Relaxed surfaces of BaPr2PdO5 (P4/mbm)

Miller indices refer to the conventional cell with roughly a = 6.8 Å, c = 5.9 Å. A slab's termination, or an adsorbate's site, needn't be the most stable one. Unless it was free, the lattice is the bulk crystal's, which may come from another functional.

A (100) slab (4 Ba, 20 O, 4 Pd and 8 Pr atoms), relaxed in r2SCAN:
36
Lattice="5.9356 0 0 0 6.8219 0 0 0 28.3853" pbc="T T F"
Pr 2.968 5.751 8.104
O 1.518 0.838 8.192
O 4.418 0.838 8.192
Pd 0 6.7 9.041
Ba 0 3.068 9.072
O 2.968 3.615 9.05
O 1.52 5.881 10.057
O 4.416 5.881 10.057
Pr 2.968 1.282 10.174
Pr 2.968 4.625 11.348
O 1.446 2.498 11.475
O 4.489 2.498 11.475
Ba 0 0.02 12.47
O 2.968 0.041 12.493
Pd 0 3.449 12.472
O 1.466 4.382 13.465
O 4.469 4.382 13.465
Pr 2.968 2.237 13.649
Pr 2.968 5.648 14.736
O 1.466 0.971 14.92
O 4.469 0.971 14.92
Pd 0 0.038 15.913
Ba 0 3.431 15.915
O 2.968 3.452 15.893
O 1.446 5.909 16.91
O 4.489 5.909 16.91
Pr 2.968 1.214 17.038
Pr 2.968 4.693 18.211
O 1.52 2.47 18.328
O 4.416 2.47 18.328
O 2.968 0.204 19.335
Pd 0 3.289 19.345
Ba 0 6.479 19.314
O 1.518 4.249 20.193
O 4.418 4.249 20.193
Pr 2.968 2.34 20.281

A (100) slab with H added as an adsorbate (4 Ba, 1 H, 20 O, 4 Pd and 8 Pr atoms, net moment 1 μB), relaxed in r2SCAN with the first 27 atoms held:
37
Lattice="5.9356 0 0 0 6.8219 0 0 0 28.3853" pbc="T T F"
O 1.518 0.838 6.942
O 4.418 0.838 6.942
Pr 2.968 5.751 6.854
Ba 0 3.068 7.822
O 2.968 3.615 7.8
Pd 0 6.7 7.791
O 1.52 5.881 8.807
O 4.416 5.881 8.807
Pr 2.968 1.282 8.924
Pr 2.968 4.625 10.098
O 1.446 2.498 10.225
O 4.489 2.498 10.225
Ba 0 0.02 11.22
O 2.968 0.041 11.243
Pd 0 3.449 11.222
O 1.466 4.382 12.215
O 4.469 4.382 12.215
Pr 2.968 2.237 12.399
Pr 2.968 5.648 13.486
O 1.466 0.971 13.67
O 4.469 0.971 13.67
O 2.968 3.452 14.643
Pd 0 0.038 14.663
Ba 0 3.431 14.665
O 1.446 5.909 15.66
O 4.489 5.909 15.66
Pr 2.968 1.214 15.788
Pr 2.968 4.577 16.828
O 1.521 2.372 17.153
O 4.414 2.373 17.153
Pd 0 3.347 18.058
Ba 0 6.557 18.135
O 2.971 0.144 18.271
O 1.534 4.393 18.83
O 4.402 4.392 18.831
H 2.967 6.293 18.968
Pr 2.968 2.564 19.197

A (100) slab with H added as an adsorbate (4 Ba, 1 H, 20 O, 4 Pd and 8 Pr atoms, net moment 1 μB), relaxed in r2SCAN with the first 27 atoms held:
37
Lattice="5.9356 0 0 0 6.8219 0 0 0 28.3853" pbc="T T F"
O 1.518 0.838 6.942
O 4.418 0.838 6.942
Pr 2.968 5.751 6.854
Ba 0 3.068 7.822
O 2.968 3.615 7.8
Pd 0 6.7 7.791
O 1.52 5.881 8.807
O 4.416 5.881 8.807
Pr 2.968 1.282 8.924
Pr 2.968 4.625 10.098
O 1.446 2.498 10.225
O 4.489 2.498 10.225
Ba 0 0.02 11.22
O 2.968 0.041 11.243
Pd 0 3.449 11.222
O 1.466 4.382 12.215
O 4.469 4.382 12.215
Pr 2.968 2.237 12.399
Pr 2.968 5.648 13.486
O 1.466 0.971 13.67
O 4.469 0.971 13.67
O 2.968 3.452 14.643
Pd 0 0.038 14.663
Ba 0 3.431 14.665
O 1.446 5.909 15.66
O 4.489 5.909 15.66
Pr 2.968 1.214 15.788
O 4.584 2.358 16.987
Pr 2.989 4.663 16.977
O 1.639 2.543 17.226
O 3.052 0.135 18.021
Ba 5.856 6.627 17.973
Pd 5.899 3.29 18.123
O 4.274 4.083 18.917
Pr 2.988 2.119 19.15
O 1.42 4.361 19.095
H 1.207 4.638 19.993

A (100) slab with H added as an adsorbate (4 Ba, 1 H, 20 O, 4 Pd and 8 Pr atoms, net moment 1 μB), relaxed in r2SCAN with the first 27 atoms held:
37
Lattice="5.9356 0 0 0 6.8219 0 0 0 28.3853" pbc="T T F"
O 1.518 0.838 6.942
O 4.418 0.838 6.942
Pr 2.968 5.751 6.854
Ba 0 3.068 7.822
O 2.968 3.615 7.8
Pd 0 6.7 7.791
O 1.52 5.881 8.807
O 4.416 5.881 8.807
Pr 2.968 1.282 8.924
Pr 2.968 4.625 10.098
O 1.446 2.498 10.225
O 4.489 2.498 10.225
Ba 0 0.02 11.22
O 2.968 0.041 11.243
Pd 0 3.449 11.222
O 1.466 4.382 12.215
O 4.469 4.382 12.215
Pr 2.968 2.237 12.399
Pr 2.968 5.648 13.486
O 1.466 0.971 13.67
O 4.469 0.971 13.67
O 2.968 3.452 14.643
Pd 0 0.038 14.663
Ba 0 3.431 14.665
O 1.446 5.909 15.66
O 4.489 5.909 15.66
Pr 2.968 1.214 15.788
O 1.501 2.551 16.935
Pr 2.915 4.635 16.962
O 4.347 2.484 17.262
Ba 0.053 6.639 17.945
O 2.686 0.163 18.06
Pd 0.048 3.175 18.376
O 4.391 4.752 19.006
Pr 2.978 2.178 19.078
O 1.733 4.06 19.12
H 3.673 5.046 19.584

A (100) slab with H added as an adsorbate (4 Ba, 1 H, 20 O, 4 Pd and 8 Pr atoms, net moment 1 μB), relaxed in r2SCAN with the first 27 atoms held:
37
Lattice="5.9356 0 0 0 6.8219 0 0 0 28.3853" pbc="T T F"
O 1.518 0.838 6.942
O 4.418 0.838 6.942
Pr 2.968 5.751 6.854
Ba 0 3.068 7.822
O 2.968 3.615 7.8
Pd 0 6.7 7.791
O 1.52 5.881 8.807
O 4.416 5.881 8.807
Pr 2.968 1.282 8.924
Pr 2.968 4.625 10.098
O 1.446 2.498 10.225
O 4.489 2.498 10.225
Ba 0 0.02 11.22
O 2.968 0.041 11.243
Pd 0 3.449 11.222
O 1.466 4.382 12.215
O 4.469 4.382 12.215
Pr 2.968 2.237 12.399
Pr 2.968 5.648 13.486
O 1.466 0.971 13.67
O 4.469 0.971 13.67
O 2.968 3.452 14.643
Pd 0 0.038 14.663
Ba 0 3.431 14.665
O 1.446 5.909 15.66
O 4.489 5.909 15.66
Pr 2.968 1.214 15.788
Pr 2.968 4.693 16.954
O 1.517 2.511 17.063
O 4.412 2.502 17.071
O 2.96 0.223 18.066
Ba 0.003 6.473 18.117
Pd 5.928 3.222 18.188
O 1.512 4.292 18.924
O 4.405 4.264 18.942
Pr 2.944 2.322 19.054
H 0.08 2.048 19.483
